Relaxed structures: Fm-3m RbCl(100) on I4/mmm Ca4As2O(001)

1 cell of RbCl(100) on 1 of Ca4As2O(001), with [01-1] along [010]; the film is strained by −2.2% and −2.2% in the plane and +0.6% along its normal. The learned potential PET-MAD placed the film on the substrate, for up to three pairs of terminations. DFT then relaxed up to 6 Å on each side of the interface, with the rest of the substrate held and the rest of the film rigid, and the same atoms of each slab alone.

The strained slab of Fm-3m RbCl(100) alone (6 Cl and 6 Rb atoms), relaxed in r2SCAN+rVV10:
12
Lattice="4.5304 0 0 0 4.5304 0 0 0 30.24" pbc="T T F"
Cl 0.068 0.002 6.902
Rb 2.333 2.267 6.902
Cl 2.33 2.25 10.163
Rb 0.066 4.513 10.17
Rb 2.333 2.244 13.469
Cl 0.068 4.509 13.469
Cl 2.333 2.244 16.766
Rb 0.068 4.509 16.766
Rb 2.341 2.252 20.063
Cl 0.074 4.518 20.073
Cl 2.329 2.249 23.337
Rb 0.066 4.513 23.338
